Relaxed crystal structures

Na4Ge2Te5 (P-1), relaxed in r2SCAN+rVV10:
{"group": "P-1", "cell": {"a": 7.854, "b": 9.553, "c": 10.608, "alpha": 68.74, "beta": 70.84, "gamma": 68.13}, "sites": [["Na", "2i", 0.0334, 0.2638, 0.4828], ["Na", "2i", 0.1812, 0.0489, 0.086], ["Na", "2i", 0.2252, 0.5591, 0.076], ["Na", "2i", 0.3745, 0.3652, 0.6912], ["Ge", "2i", 0.3943, 0.7617, 0.6446], ["Ge", "2i", 0.4151, 0.9391, 0.7552], ["Te", "2i", 0.1016, 0.6695, 0.7877], ["Te", "2i", 0.1029, 0.1559, 0.7819], ["Te", "2i", 0.302, 0.9434, 0.4059], ["Te", "2i", 0.3085, 0.4701, 0.3751], ["Te", "2i", 0.4885, 0.234, 0.0167]]}

Tl3GeTe3 (P-1), relaxed in r2SCAN+rVV10:
{"group": "P-1", "cell": {"a": 9.477, "b": 9.712, "c": 10.528, "alpha": 89.39, "beta": 83.5, "gamma": 79.01}, "sites": [["Tl", "2i", 0.01, 0.3824, 0.3579], ["Tl", "2i", 0.141, 0.2232, 0.9129], ["Tl", "2i", 0.1843, 0.7155, 0.2374], ["Tl", "2i", 0.3082, 0.8501, 0.8418], ["Tl", "2i", 0.4029, 0.0408, 0.3564], ["Tl", "2i", 0.4023, 0.4343, 0.6547], ["Ge", "2i", 0.0778, 0.9818, 0.5859], ["Ge", "2i", 0.4076, 0.4272, 0.0151], ["Te", "2i", 0.0825, 0.0712, 0.2115], ["Te", "2i", 0.1853, 0.208, 0.594], ["Te", "2i", 0.1841, 0.5627, 0.9163], ["Te", "2i", 0.2858, 0.7701, 0.524], ["Te", "2i", 0.3671, 0.3818, 0.2573], ["Te", "2i", 0.5034, 0.1957, 0.8909]]}

LiGeTe2 (P-1), relaxed in r2SCAN:
{"group": "P-1", "cell": {"a": 7.37, "b": 9.241, "c": 11.474, "alpha": 75.33, "beta": 76.94, "gamma": 70.4}, "sites": [["Li", "1a", 0, 0, 0], ["Li", "1f", 0.5, 0, 0.5], ["Li", "2i", 0.0169, 0.3507, 0.6896], ["Li", "2i", 0.4695, 0.3203, 0.178], ["Ge", "2i", 0.0387, 0.0398, 0.2938], ["Ge", "2i", 0.0483, 0.7438, 0.5989], ["Ge", "2i", 0.065, 0.6099, 0.9499], ["Te", "2i", 0.2388, 0.331, 0.4256], ["Te", "2i", 0.2456, 0.1506, 0.0939], ["Te", "2i", 0.2507, 0.0122, 0.7519], ["Te", "2i", 0.2616, 0.6644, 0.0793], ["Te", "2i", 0.2718, 0.5232, 0.7443], ["Te", "2i", 0.2964, 0.8025, 0.4024]]}
